Relaxed structures from a DFT study of the fcc Cu(111) / Y-terminated C15 Al2Y(111) junction

They can include metastable forms and reference structures, such as a clean host or a free molecule. Learned potentials proposed many of the starting structures, and made any amorphous part.

The stack (Al36Cu88Y24), relaxed in r2SCAN under constraints:
148
Lattice="11.0647 0 0 -5.5323 9.5823 0 0 0 34" pbc="T T F"
Cu 9.609 0.168 6.5
Cu 5.241 0.672 6.5
Cu 0.874 1.177 6.5
Cu 7.571 1.681 6.5
Cu 3.203 2.185 6.5
Cu -1.165 2.69 6.5
Cu 5.532 3.194 6.5
Cu 1.165 3.698 6.5
Cu 7.862 4.203 6.5
Cu 3.494 4.707 6.5
Cu -0.874 5.211 6.5
Cu 5.824 5.716 6.5
Cu 1.456 6.22 6.5
Cu -2.912 6.724 6.5
Cu 3.785 7.229 6.5
Cu -0.582 7.733 6.5
Cu 6.115 8.237 6.5
Cu 1.747 8.742 6.5
Cu -2.621 9.246 6.5
Cu 8.153 0.336 8.559
Cu 3.785 0.841 8.559
Cu -0.582 1.345 8.559
Cu 6.115 1.849 8.559
Cu 1.747 2.354 8.559
Cu 8.444 2.858 8.559
Cu 4.076 3.362 8.559
Cu -0.291 3.867 8.559
Cu 6.406 4.371 8.559
Cu 2.038 4.875 8.559
Cu -2.329 5.38 8.559
Cu 4.368 5.884 8.559
Cu 0 6.388 8.559
Cu 6.697 6.893 8.559
Cu 2.329 7.397 8.559
Cu -2.038 7.901 8.559
Cu 4.659 8.406 8.559
Cu 0.291 8.91 8.559
Cu -4.076 9.414 8.559
Cu 11.033 0.004 10.605
Cu 6.701 0.494 10.642
Cu 2.31 0.973 10.574
Cu 9.032 1.513 10.641
Cu 4.669 2.001 10.612
Cu 0.303 2.527 10.61
Cu 6.983 3.023 10.642
Cu 2.617 3.531 10.609
Cu -1.759 4.028 10.612
Cu 4.938 4.54 10.61
Cu 0.595 5.041 10.609
Cu 7.29 5.511 10.606
Cu 2.911 6.039 10.611
Cu -1.472 6.584 10.572
Cu 5.28 7.054 10.573
Cu 0.878 7.547 10.61
Cu -3.491 8.065 10.591
Cu 3.21 8.579 10.614
Cu -1.141 9.098 10.607
Cu -0.89 5.31 12.548
Cu 0.85 1.147 12.644
Cu 3.129 2.103 12.552
Cu 5.864 5.703 12.642
Cu -2.975 6.677 12.636
Cu 3.894 7.188 12.556
Cu -0.595 7.76 12.641
Cu 6.122 8.313 12.629
Cu -2.55 9.2 12.638
Cu 7.573 1.676 12.68
Cu -1.096 2.738 12.658
Cu 5.453 3.221 12.656
Cu 1.164 3.741 12.735
Cu 3.455 4.672 12.734
Cu 1.505 6.195 12.738
Cu 1.763 8.65 12.657
Cu 9.569 0.166 12.843
Cu 5.273 0.699 12.845
Cu 7.88 4.158 12.844
Cu 1.86 0.022 14.68
Cu 7.55 0.184 14.721
Cu 0.514 2.394 14.696
Cu 6.265 2.443 14.722
Cu 8.865 2.434 14.721
Cu 3.72 2.658 14.717
Cu -0.749 4.528 14.718
Cu 4.937 4.817 14.696
Cu 6.317 7.166 14.68
Cu 0.631 7.433 14.695
Cu -2.102 7.465 14.682
Cu 3.111 7.469 14.715
Y 2.028 4.884 15.644
Y 10.3 0.049 15.858
Y 4.768 0.137 15.858
Y 7.611 4.884 15.852
Al 2.072 1.721 16.502
Al -0.734 6.427 16.501
Al 4.744 6.502 16.503
Al 7.562 1.688 16.678
Y -3.507 8.077 17.223
Y -0.723 3.26 17.265
Y 4.807 3.316 17.265
Y 1.994 8.075 17.265
Al 0.655 0.891 18.88
Al 3.402 0.899 18.865
Al 6.171 0.896 18.913
Al 8.939 0.886 18.912
Al 2.031 3.282 18.875
Al 7.564 3.288 18.914
Al -2.115 5.685 18.868
Al 0.636 5.682 18.873
Al 3.411 5.689 18.876
Al 6.17 5.695 18.876
Al -0.748 8.068 18.878
Al 4.789 8.069 18.867
Y -0.737 3.29 20.594
Y 4.786 3.29 20.593
Y -3.508 8.078 20.579
Y 2.025 8.072 20.593
Al 2.024 4.884 21.147
Al 4.784 0.088 21.152
Al 10.329 0.09 21.153
Al 7.556 4.891 21.152
Y 2.022 1.686 21.73
Y 7.555 1.69 21.738
Y -0.747 6.484 21.729
Y 4.793 6.484 21.729
Al -0.744 1.691 23.441
Al 4.788 1.691 23.441
Al -2.128 4.087 23.441
Al 0.639 4.087 23.441
Al 3.405 4.087 23.441
Al 6.171 4.087 23.441
Al -3.511 6.483 23.441
Al 2.022 6.483 23.441
Al -4.894 8.878 23.441
Al -2.128 8.878 23.441
Al 0.639 8.878 23.441
Al 3.405 8.878 23.441
Y 2.022 1.691 25.144
Y 7.554 1.691 25.144
Y -0.744 6.483 25.144
Y 4.788 6.483 25.144
Al -0.744 3.288 25.713
Al 4.788 3.288 25.713
Al -3.511 8.08 25.713
Al 2.022 8.08 25.713
Y 4.788 0.094 26.282
Y 10.32 0.094 26.282
Y 2.022 4.886 26.282
Y 7.554 4.886 26.282

The stack (Al36Cu88Y24), relaxed in r2SCAN under constraints:
148
Lattice="11.0647 0 0 -5.5323 9.5823 0 0 0 34" pbc="T T F"
Cu 9.609 0.168 6.5
Cu 5.241 0.672 6.5
Cu 0.874 1.177 6.5
Cu 7.571 1.681 6.5
Cu 3.203 2.185 6.5
Cu -1.165 2.69 6.5
Cu 5.532 3.194 6.5
Cu 1.165 3.698 6.5
Cu 7.862 4.203 6.5
Cu 3.494 4.707 6.5
Cu -0.874 5.211 6.5
Cu 5.824 5.716 6.5
Cu 1.456 6.22 6.5
Cu -2.912 6.724 6.5
Cu 3.785 7.229 6.5
Cu -0.582 7.733 6.5
Cu 6.115 8.237 6.5
Cu 1.747 8.742 6.5
Cu -2.621 9.246 6.5
Cu 8.153 0.336 8.559
Cu 3.785 0.841 8.559
Cu -0.582 1.345 8.559
Cu 6.115 1.849 8.559
Cu 1.747 2.354 8.559
Cu 8.444 2.858 8.559
Cu 4.076 3.362 8.559
Cu -0.291 3.867 8.559
Cu 6.406 4.371 8.559
Cu 2.038 4.875 8.559
Cu -2.329 5.38 8.559
Cu 4.368 5.884 8.559
Cu 0 6.388 8.559
Cu 6.697 6.893 8.559
Cu 2.329 7.397 8.559
Cu -2.038 7.901 8.559
Cu 4.659 8.406 8.559
Cu 0.291 8.91 8.559
Cu -4.076 9.414 8.559
Cu 0.022 -0.001 10.612
Cu 6.717 0.501 10.634
Cu 2.319 1.038 10.61
Cu 9.018 1.524 10.633
Cu 4.654 1.995 10.615
Cu 0.278 2.502 10.612
Cu 6.981 3 10.63
Cu 2.65 3.524 10.586
Cu -1.762 4.046 10.612
Cu 4.975 4.53 10.607
Cu 0.567 5.014 10.587
Cu 7.266 5.556 10.606
Cu 2.902 6.078 10.585
Cu -1.419 6.547 10.612
Cu 5.219 7.034 10.616
Cu 0.869 7.58 10.614
Cu -3.493 8.062 10.557
Cu 3.223 8.578 10.618
Cu -1.164 9.056 10.605
Cu 9.673 0.208 12.64
Cu 5.25 0.607 12.639
Cu 1.256 3.653 12.581
Cu 7.793 4.217 12.632
Cu 3.493 4.798 12.564
Cu 1.387 6.154 12.575
Cu -2.83 6.748 12.579
Cu 6.124 8.146 12.589
Cu -2.686 9.281 12.562
Cu -1.164 2.764 12.66
Cu 5.476 3.154 12.664
Cu 1.804 8.703 12.67
Cu 0.882 1.182 12.79
Cu 3.211 2.178 12.773
Cu -0.88 5.207 12.766
Cu 5.814 5.717 12.776
Cu 3.784 7.239 12.782
Cu -0.575 7.724 12.793
Cu 7.577 1.672 12.869
Cu -0.796 1.618 14.703
Cu 4.882 1.768 14.711
Cu 3.64 3.897 14.702
Cu -2.125 3.971 14.709
Cu 0.337 3.997 14.697
Cu 6.266 4.12 14.696
Cu -3.702 6.623 14.726
Cu 2.044 6.846 14.699
Cu -2.104 8.76 14.735
Cu -4.809 9.017 14.736
Cu 0.579 8.997 14.703
Cu 3.277 8.976 14.714
Y 2.032 1.747 15.75
Y -0.756 6.475 15.732
Y 4.726 6.515 15.738
Y 7.537 1.726 15.97
Al 2.005 4.919 16.398
Al 4.748 0.136 16.613
Al 10.297 0.097 16.617
Al 7.562 4.945 16.591
Y -3.531 8.117 17.243
Y -0.753 3.313 17.26
Y 4.777 3.333 17.261
Y 1.991 8.111 17.265
Al 0.617 0.922 18.904
Al 3.385 0.927 18.895
Al 6.143 0.925 18.909
Al 8.923 0.922 18.907
Al 2.003 3.334 18.857
Al 7.537 3.334 18.904
Al -2.148 5.719 18.891
Al 0.626 5.711 18.854
Al 3.375 5.713 18.857
Al 6.156 5.719 18.895
Al -0.768 8.118 18.903
Al 4.766 8.114 18.899
Y -0.761 3.329 20.594
Y 4.761 3.328 20.594
Y -3.532 8.115 20.595
Y 2.001 8.109 20.597
Al 1.999 1.734 21.155
Al 7.533 1.73 21.167
Al -0.76 6.517 21.154
Al 4.763 6.515 21.154
Y 4.77 0.134 21.742
Y 10.296 0.134 21.743
Y 2.001 4.922 21.731
Y 7.533 4.919 21.74
Al 2 0.133 23.448
Al 7.532 0.133 23.448
Al 0.617 2.528 23.448
Al 3.383 2.528 23.448
Al 6.149 2.528 23.448
Al 8.915 2.528 23.448
Al -0.767 4.924 23.448
Al 4.766 4.924 23.448
Al -2.15 7.32 23.448
Al 0.617 7.32 23.448
Al 3.383 7.32 23.448
Al 6.149 7.32 23.448
Y 4.766 0.133 25.151
Y 10.298 0.133 25.151
Y 2 4.924 25.151
Y 7.532 4.924 25.151
Al -0.767 3.327 25.72
Al 4.766 3.327 25.72
Al -3.533 8.118 25.72
Al 2 8.118 25.72
Y 2 1.73 26.289
Y 7.532 1.73 26.289
Y -0.767 6.521 26.289
Y 4.766 6.521 26.289

The stack (Al36Cu89Y24), relaxed in r2SCAN under constraints:
149
Lattice="11.0647 0 0 -5.5323 9.5823 0 0 0 34" pbc="T T F"
Cu 9.609 0.168 6.5
Cu 5.241 0.672 6.5
Cu 0.874 1.177 6.5
Cu 7.571 1.681 6.5
Cu 3.203 2.185 6.5
Cu -1.165 2.69 6.5
Cu 5.532 3.194 6.5
Cu 1.165 3.698 6.5
Cu 7.862 4.203 6.5
Cu 3.494 4.707 6.5
Cu -0.874 5.211 6.5
Cu 5.824 5.716 6.5
Cu 1.456 6.22 6.5
Cu -2.912 6.724 6.5
Cu 3.785 7.229 6.5
Cu -0.582 7.733 6.5
Cu 6.115 8.237 6.5
Cu 1.747 8.742 6.5
Cu -2.621 9.246 6.5
Cu 8.153 0.336 8.559
Cu 3.785 0.841 8.559
Cu -0.582 1.345 8.559
Cu 6.115 1.849 8.559
Cu 1.747 2.354 8.559
Cu 8.444 2.858 8.559
Cu 4.076 3.362 8.559
Cu -0.291 3.867 8.559
Cu 6.406 4.371 8.559
Cu 2.038 4.875 8.559
Cu -2.329 5.38 8.559
Cu 4.368 5.884 8.559
Cu 0 6.388 8.559
Cu 6.697 6.893 8.559
Cu 2.329 7.397 8.559
Cu -2.038 7.901 8.559
Cu 4.659 8.406 8.559
Cu 0.291 8.91 8.559
Cu -4.076 9.414 8.559
Cu 6.688 0.471 10.621
Cu 2.334 0.974 10.606
Cu 9.026 1.525 10.595
Cu 4.654 2.016 10.599
Cu 0.311 2.509 10.595
Cu 6.967 3 10.584
Cu 2.618 3.556 10.583
Cu -1.721 4.047 10.606
Cu 4.953 4.534 10.636
Cu 0.567 5.063 10.621
Cu 7.282 5.534 10.601
Cu 2.921 6.051 10.6
Cu -1.454 6.549 10.638
Cu 5.273 7.045 10.583
Cu 0.878 7.56 10.639
Cu -3.462 8.066 10.621
Cu 3.179 8.58 10.606
Cu -1.164 9.075 10.639
Cu 5.52 9.566 10.596
Cu 9.557 0.19 12.63
Cu 0.881 1.106 12.631
Cu 7.545 1.609 12.62
Cu 3.129 2.226 12.566
Cu -1.107 2.719 12.63
Cu 1.131 3.751 12.616
Cu 7.865 4.104 12.567
Cu 3.871 7.268 12.566
Cu 6.191 8.234 12.618
Cu 5.229 0.731 12.669
Cu 5.496 3.202 12.73
Cu 3.53 4.727 12.733
Cu 5.836 5.669 12.733
Cu 1.525 6.198 12.671
Cu -2.954 6.669 12.67
Cu -0.578 7.727 12.692
Cu -0.895 5.245 12.858
Cu 1.729 8.691 12.862
Cu -2.568 9.244 12.859
Cu -0.579 1.343 14.635
Cu 1.494 2.396 14.563
Cu 8.537 2.61 14.564
Cu 4.836 8.604 14.564
Cu 6.222 1.931 14.728
Cu 2.059 4.744 14.728
Cu 6.578 6.937 14.73
Cu 3.847 1.863 14.765
Cu 7.814 4.911 14.767
Cu 3.192 6.835 14.765
Cu -1.87 7.003 14.768
Cu 0.695 6.98 14.767
Cu -0.566 9.211 14.769
Y 4.95 4.537 15.57
Y -0.568 4.431 15.837
Y -3.444 9.369 15.843
Y 2.273 9.396 15.84
Al 2.305 2.991 16.683
Al 7.61 3.025 16.681
Al 4.93 7.6 16.683
Al -0.584 7.732 16.742
Y 4.967 1.333 17.338
Y 2.166 6.129 17.337
Y -3.344 6.155 17.338
Y -0.579 1.346 17.36
Al 2.187 1.35 18.956
Al 7.72 1.354 18.958
Al -1.969 3.74 18.956
Al 0.806 3.733 18.956
Al 3.572 3.74 18.987
Al 6.331 3.745 18.985
Al -0.584 6.139 18.99
Al 4.946 6.133 18.988
Al -4.74 8.53 18.959
Al -1.963 8.532 18.988
Al 0.8 8.529 18.991
Al 3.569 8.529 18.953
Y -0.581 1.346 20.674
Y 4.951 1.345 20.675
Y -3.348 6.138 20.676
Y 2.183 6.136 20.676
Al -0.581 4.535 21.242
Al -3.353 9.333 21.242
Al 2.189 9.335 21.242
Al 4.951 4.541 21.25
Y 2.182 2.941 21.822
Y 7.722 2.941 21.822
Y -0.581 7.735 21.832
Y 4.95 7.739 21.822
Al 0.802 0.548 23.534
Al 3.568 0.548 23.534
Al 6.334 0.548 23.534
Al 9.1 0.548 23.534
Al -0.581 2.944 23.534
Al 4.951 2.944 23.534
Al -1.964 5.339 23.534
Al 0.802 5.339 23.534
Al 3.568 5.339 23.534
Al 6.334 5.339 23.534
Al -3.348 7.735 23.534
Al 2.185 7.735 23.534
Y 2.185 2.944 25.236
Y 7.717 2.944 25.236
Y -0.581 7.735 25.236
Y 4.951 7.735 25.236
Al -0.581 1.347 25.806
Al 4.951 1.347 25.806
Al -3.348 6.138 25.806
Al 2.185 6.138 25.806
Y -0.581 4.541 26.375
Y 4.951 4.541 26.375
Y -3.348 9.332 26.375
Y 2.185 9.332 26.375

The stack (Al36Cu89Y24), relaxed in r2SCAN under constraints:
149
Lattice="11.0647 0 0 -5.5323 9.5823 0 0 0 34" pbc="T T F"
Cu 9.609 0.168 6.5
Cu 5.241 0.672 6.5
Cu 0.874 1.177 6.5
Cu 7.571 1.681 6.5
Cu 3.203 2.185 6.5
Cu -1.165 2.69 6.5
Cu 5.532 3.194 6.5
Cu 1.165 3.698 6.5
Cu 7.862 4.203 6.5
Cu 3.494 4.707 6.5
Cu -0.874 5.211 6.5
Cu 5.824 5.716 6.5
Cu 1.456 6.22 6.5
Cu -2.912 6.724 6.5
Cu 3.785 7.229 6.5
Cu -0.582 7.733 6.5
Cu 6.115 8.237 6.5
Cu 1.747 8.742 6.5
Cu -2.621 9.246 6.5
Cu 8.153 0.336 8.559
Cu 3.785 0.841 8.559
Cu -0.582 1.345 8.559
Cu 6.115 1.849 8.559
Cu 1.747 2.354 8.559
Cu 8.444 2.858 8.559
Cu 4.076 3.362 8.559
Cu -0.291 3.867 8.559
Cu 6.406 4.371 8.559
Cu 2.038 4.875 8.559
Cu -2.329 5.38 8.559
Cu 4.368 5.884 8.559
Cu 0 6.388 8.559
Cu 6.697 6.893 8.559
Cu 2.329 7.397 8.559
Cu -2.038 7.901 8.559
Cu 4.659 8.406 8.559
Cu 0.291 8.91 8.559
Cu -4.076 9.414 8.559
Cu 6.689 0.471 10.622
Cu 2.337 0.973 10.607
Cu 9.028 1.524 10.597
Cu 4.656 2.016 10.601
Cu 0.313 2.509 10.595
Cu 6.969 3 10.585
Cu 2.62 3.555 10.584
Cu -1.718 4.046 10.609
Cu 4.954 4.534 10.636
Cu 0.569 5.062 10.621
Cu 7.284 5.532 10.602
Cu 2.922 6.05 10.6
Cu -1.453 6.548 10.638
Cu 5.275 7.044 10.584
Cu 0.879 7.56 10.641
Cu -3.46 8.067 10.624
Cu 3.18 8.579 10.605
Cu -1.162 9.075 10.641
Cu 5.522 9.565 10.597
Cu 9.558 0.186 12.632
Cu 0.885 1.102 12.629
Cu 7.547 1.607 12.622
Cu 3.132 2.228 12.567
Cu -1.103 2.713 12.632
Cu 1.133 3.748 12.616
Cu 7.87 4.101 12.57
Cu 3.872 7.265 12.565
Cu 6.194 8.23 12.62
Cu 5.23 0.73 12.673
Cu 5.5 3.201 12.73
Cu 3.532 4.727 12.734
Cu 5.839 5.666 12.735
Cu 1.526 6.195 12.673
Cu -2.951 6.667 12.672
Cu -0.58 7.722 12.694
Cu -0.891 5.239 12.858
Cu 1.728 8.688 12.865
Cu -2.565 9.246 12.867
Cu -0.568 1.331 14.635
Cu 1.502 2.39 14.563
Cu 8.547 2.596 14.569
Cu 4.836 8.592 14.565
Cu 6.227 1.931 14.731
Cu 2.058 4.738 14.729
Cu 6.583 6.93 14.733
Cu 3.851 1.841 14.764
Cu 7.815 4.897 14.772
Cu 3.193 6.826 14.764
Cu -1.867 6.987 14.774
Cu 0.696 6.972 14.77
Cu -0.56 9.198 14.769
Y 4.95 4.529 15.572
Y -0.564 4.423 15.843
Y 2.277 9.389 15.842
Y -3.438 9.36 15.85
Al 2.31 2.981 16.684
Al 7.614 3.018 16.684
Al 4.935 7.592 16.686
Al -0.58 7.724 16.745
Y 4.972 1.324 17.34
Y -3.341 6.146 17.342
Y 2.171 6.12 17.339
Y -0.575 1.337 17.364
Al 2.191 1.34 18.959
Al 7.724 1.344 18.962
Al -1.966 3.731 18.96
Al 0.81 3.724 18.959
Al 3.575 3.73 18.991
Al 6.335 3.734 18.991
Al -0.58 6.13 18.994
Al 4.949 6.124 18.992
Al -4.736 8.52 18.963
Al -1.958 8.522 18.992
Al 0.804 8.519 18.995
Al 3.573 8.52 18.956
Y -0.577 1.337 20.677
Y 4.956 1.334 20.679
Y -3.346 6.127 20.68
Y 2.186 6.126 20.68
Al -0.578 4.525 21.248
Al -3.348 9.323 21.248
Al 2.192 9.324 21.248
Al 4.954 4.53 21.256
Y 2.184 2.929 21.828
Y 7.725 2.931 21.829
Y -0.577 7.724 21.84
Y 4.954 7.728 21.829
Al 0.805 0.537 23.54
Al 3.571 0.537 23.54
Al 6.338 0.537 23.54
Al 9.104 0.537 23.54
Al -0.578 2.932 23.54
Al 4.954 2.932 23.54
Al -1.961 5.328 23.54
Al 0.805 5.328 23.54
Al 3.571 5.328 23.54
Al 6.338 5.328 23.54
Al -3.344 7.723 23.54
Al 2.188 7.723 23.54
Y 2.188 2.932 25.243
Y 7.721 2.932 25.243
Y -0.578 7.723 25.243
Y 4.954 7.723 25.243
Al -0.578 1.335 25.812
Al 4.954 1.335 25.812
Al -3.344 6.126 25.812
Al 2.188 6.126 25.812
Y -0.578 4.529 26.382
Y 4.954 4.529 26.382
Y -3.344 9.32 26.382
Y 2.188 9.32 26.382

The stack (Al36Cu90Y24), relaxed in r2SCAN under constraints:
150
Lattice="11.0647 0 0 -5.5323 9.5823 0 0 0 34" pbc="T T F"
Cu 9.609 0.168 6.5
Cu 5.241 0.672 6.5
Cu 0.874 1.177 6.5
Cu 7.571 1.681 6.5
Cu 3.203 2.185 6.5
Cu -1.165 2.69 6.5
Cu 5.532 3.194 6.5
Cu 1.165 3.698 6.5
Cu 7.862 4.203 6.5
Cu 3.494 4.707 6.5
Cu -0.874 5.211 6.5
Cu 5.824 5.716 6.5
Cu 1.456 6.22 6.5
Cu -2.912 6.724 6.5
Cu 3.785 7.229 6.5
Cu -0.582 7.733 6.5
Cu 6.115 8.237 6.5
Cu 1.747 8.742 6.5
Cu -2.621 9.246 6.5
Cu 8.153 0.336 8.559
Cu 3.785 0.841 8.559
Cu -0.582 1.345 8.559
Cu 6.115 1.849 8.559
Cu 1.747 2.354 8.559
Cu 8.444 2.858 8.559
Cu 4.076 3.362 8.559
Cu -0.291 3.867 8.559
Cu 6.406 4.371 8.559
Cu 2.038 4.875 8.559
Cu -2.329 5.38 8.559
Cu 4.368 5.884 8.559
Cu 0 6.388 8.559
Cu 6.697 6.893 8.559
Cu 2.329 7.397 8.559
Cu -2.038 7.901 8.559
Cu 4.659 8.406 8.559
Cu 0.291 8.91 8.559
Cu -4.076 9.414 8.559
Cu 0.021 0.002 10.615
Cu 6.708 0.495 10.605
Cu 2.331 1.011 10.605
Cu 9.047 1.523 10.645
Cu 4.642 2.047 10.614
Cu 0.271 2.523 10.644
Cu 6.989 3.002 10.617
Cu 2.602 3.509 10.606
Cu -1.739 4.005 10.644
Cu 4.974 4.529 10.588
Cu 0.569 5.049 10.616
Cu 7.307 5.53 10.604
Cu 2.899 6.028 10.588
Cu -1.46 6.547 10.605
Cu 5.236 7.076 10.587
Cu 0.918 7.559 10.615
Cu -3.514 8.027 10.615
Cu 3.202 8.595 10.606
Cu -1.163 9.073 10.556
Cu 5.212 0.719 12.561
Cu 7.845 4.151 12.65
Cu 3.559 4.644 12.571
Cu 5.847 5.788 12.566
Cu 3.713 7.196 12.566
Cu -0.514 7.733 12.561
Cu -2.647 9.182 12.562
Cu 9.663 0.166 12.65
Cu 0.903 1.215 12.663
Cu 7.6 1.632 12.665
Cu 1.144 3.735 12.651
Cu -0.919 5.206 12.662
Cu 3.189 2.185 12.788
Cu 5.561 3.179 12.769
Cu 1.438 6.2 12.769
Cu -2.905 6.697 12.79
Cu 6.113 8.255 12.767
Cu 1.774 8.749 12.796
Cu -1.158 2.684 13.228
Cu -1.165 9.075 14.445
Cu 4.377 5.883 14.542
Cu 6.319 4.738 14.632
Cu 2.411 4.773 14.638
Cu 4.373 8.139 14.633
Cu 2.416 0.621 14.713
Cu 6.318 0.622 14.719
Cu -1.154 6.821 14.713
Cu 0.046 0.561 14.819
Cu 8.644 0.583 14.812
Cu 1.294 2.656 14.815
Cu 7.458 2.702 14.821
Cu -2.361 4.835 14.814
Cu 0.073 4.795 14.818
Y 4.362 2.692 15.613
Y -3.93 7.478 15.602
Y 1.602 7.485 15.623
Y -1.163 2.691 16.324
Al 1.582 4.262 16.814
Al 7.167 4.284 16.812
Al -1.163 9.082 16.754
Al 4.359 9.109 16.812
Y 4.365 5.886 17.316
Y 1.623 1.074 17.413
Y 7.105 1.085 17.415
Y -1.166 5.915 17.413
Al 4.366 1.096 19.035
Al 2.993 3.501 19.045
Al 5.741 3.504 19.048
Al 1.614 5.888 19.045
Al 7.118 5.89 19.048
Al -2.55 8.283 19.037
Al 0.217 8.282 19.032
Al 2.987 8.269 19.046
Al 5.743 8.269 19.046
Al 9.896 1.08 19.092
Al 0.23 3.498 19.094
Al 8.503 3.5 19.091
Y 1.609 1.09 20.749
Y 7.121 1.09 20.749
Y -1.167 5.9 20.749
Y 4.365 5.888 20.728
Al -1.169 2.693 21.345
Al 4.364 2.7 21.32
Al -3.941 7.482 21.321
Al 1.603 7.481 21.319
Y 1.593 4.289 21.906
Y 7.134 4.288 21.907
Y -1.169 9.082 21.9
Y 4.362 9.087 21.906
Al 0.213 1.897 23.611
Al 2.979 1.897 23.611
Al 5.745 1.897 23.611
Al 8.512 1.897 23.611
Al -1.17 4.292 23.611
Al 4.362 4.292 23.611
Al -2.553 6.688 23.611
Al 0.213 6.688 23.611
Al 2.979 6.688 23.611
Al 5.746 6.688 23.611
Al -3.936 9.083 23.611
Al 1.596 9.083 23.611
Y 1.596 4.292 25.314
Y 7.129 4.292 25.314
Y -1.17 9.083 25.314
Y 4.362 9.083 25.314
Al 1.596 1.098 25.883
Al 7.129 1.098 25.883
Al -1.17 5.889 25.883
Al 4.362 5.889 25.883
Y -1.17 2.695 26.452
Y 4.362 2.695 26.452
Y -3.936 7.486 26.452
Y 1.596 7.486 26.452

The stack (Al36Cu87Y24), relaxed in r2SCAN under constraints:
147
Lattice="11.0647 0 0 -5.5323 9.5823 0 0 0 34" pbc="T T F"
Cu 9.609 0.168 6.5
Cu 5.241 0.672 6.5
Cu 0.874 1.177 6.5
Cu 7.571 1.681 6.5
Cu 3.203 2.185 6.5
Cu -1.165 2.69 6.5
Cu 5.532 3.194 6.5
Cu 1.165 3.698 6.5
Cu 7.862 4.203 6.5
Cu 3.494 4.707 6.5
Cu -0.874 5.211 6.5
Cu 5.824 5.716 6.5
Cu 1.456 6.22 6.5
Cu -2.912 6.724 6.5
Cu 3.785 7.229 6.5
Cu -0.582 7.733 6.5
Cu 6.115 8.237 6.5
Cu 1.747 8.742 6.5
Cu -2.621 9.246 6.5
Cu 8.153 0.336 8.559
Cu 3.785 0.841 8.559
Cu -0.582 1.345 8.559
Cu 6.115 1.849 8.559
Cu 1.747 2.354 8.559
Cu 8.444 2.858 8.559
Cu 4.076 3.362 8.559
Cu -0.291 3.867 8.559
Cu 6.406 4.371 8.559
Cu 2.038 4.875 8.559
Cu -2.329 5.38 8.559
Cu 4.368 5.884 8.559
Cu 0 6.388 8.559
Cu 6.697 6.893 8.559
Cu 2.329 7.397 8.559
Cu -2.038 7.901 8.559
Cu 4.659 8.406 8.559
Cu 0.291 8.91 8.559
Cu -4.076 9.414 8.559
Cu 11.037 0.021 10.59
Cu 6.7 0.498 10.63
Cu 2.311 0.969 10.584
Cu 9.026 1.512 10.621
Cu 4.662 1.992 10.604
Cu 0.305 2.535 10.588
Cu 6.977 3.032 10.611
Cu 2.629 3.522 10.603
Cu -1.747 4.046 10.641
Cu 4.938 4.559 10.592
Cu 7.293 5.522 10.599
Cu 2.903 6.046 10.607
Cu -1.451 6.533 10.632
Cu 5.276 7.064 10.566
Cu 0.881 7.558 10.604
Cu -3.469 8.049 10.583
Cu 3.216 8.576 10.619
Cu -1.138 9.08 10.606
Cu 0.571 5.053 10.657
Cu 0.835 1.197 12.65
Cu 7.564 1.713 12.647
Cu 3.154 2.072 12.585
Cu -1.106 2.702 12.609
Cu 5.423 3.241 12.599
Cu 5.899 5.732 12.636
Cu 3.908 7.171 12.579
Cu -0.602 7.71 12.63
Cu 6.148 8.346 12.561
Cu -2.549 9.201 12.629
Cu 1.208 3.737 12.674
Cu 3.449 4.694 12.693
Cu 1.489 6.239 12.74
Cu -2.934 6.657 12.67
Cu 1.771 8.69 12.653
Cu 9.569 0.157 12.829
Cu 5.289 0.683 12.832
Cu 7.856 4.159 12.757
Cu -0.86 5.201 12.89
Cu 0.328 2.682 14.645
Cu 1.853 0.221 14.652
Cu 7.478 0.373 14.697
Cu 6.246 2.668 14.679
Cu 8.819 2.67 14.662
Cu 3.683 2.981 14.663
Cu 4.784 5.186 14.677
Cu 6.164 7.412 14.673
Cu -2.162 7.731 14.654
Cu 0.628 7.703 14.677
Cu 3.136 7.736 14.694
Y 1.9 5.143 15.523
Y 7.602 5.161 15.608
Y 10.26 0.333 15.84
Y 4.701 0.429 15.831
Al 1.989 2.02 16.404
Al -0.792 6.792 16.501
Al 4.671 6.777 16.526
Al 7.518 1.966 16.627
Y -0.795 3.546 17.178
Y 4.756 3.615 17.195
Y -3.568 8.339 17.181
Y 1.944 8.35 17.233
Al 0.596 1.185 18.817
Al 3.341 1.189 18.805
Al 1.966 3.57 18.808
Al -2.172 5.958 18.819
Al 0.572 5.955 18.829
Al 3.353 5.97 18.85
Al 6.111 5.975 18.844
Al -0.807 8.352 18.83
Al 4.734 8.354 18.838
Al 6.115 1.185 18.862
Al 8.884 1.179 18.862
Al 7.51 3.574 18.857
Y -0.795 3.582 20.531
Y 4.73 3.576 20.534
Y -3.568 8.364 20.529
Y 1.971 8.358 20.55
Al 4.724 0.382 21.101
Al 10.276 0.384 21.105
Al 1.965 5.164 21.1
Al 7.501 5.174 21.105
Y 1.967 1.973 21.677
Y 7.499 1.976 21.69
Y -0.803 6.773 21.687
Y 4.736 6.771 21.69
Al -0.799 1.979 23.391
Al 4.733 1.979 23.391
Al -2.183 4.375 23.391
Al 0.584 4.375 23.391
Al 3.35 4.375 23.391
Al 6.116 4.375 23.391
Al -3.566 6.77 23.391
Al 1.967 6.77 23.391
Al -4.949 9.166 23.391
Al -2.183 9.166 23.391
Al 0.584 9.166 23.391
Al 3.35 9.166 23.391
Y 1.967 1.979 25.094
Y 7.499 1.979 25.094
Y -0.799 6.77 25.094
Y 4.733 6.77 25.094
Al -0.799 3.576 25.663
Al 4.733 3.576 25.663
Al -3.566 8.367 25.663
Al 1.967 8.367 25.663
Y 4.733 0.382 26.232
Y 10.265 0.382 26.232
Y 1.967 5.173 26.232
Y 7.499 5.173 26.232
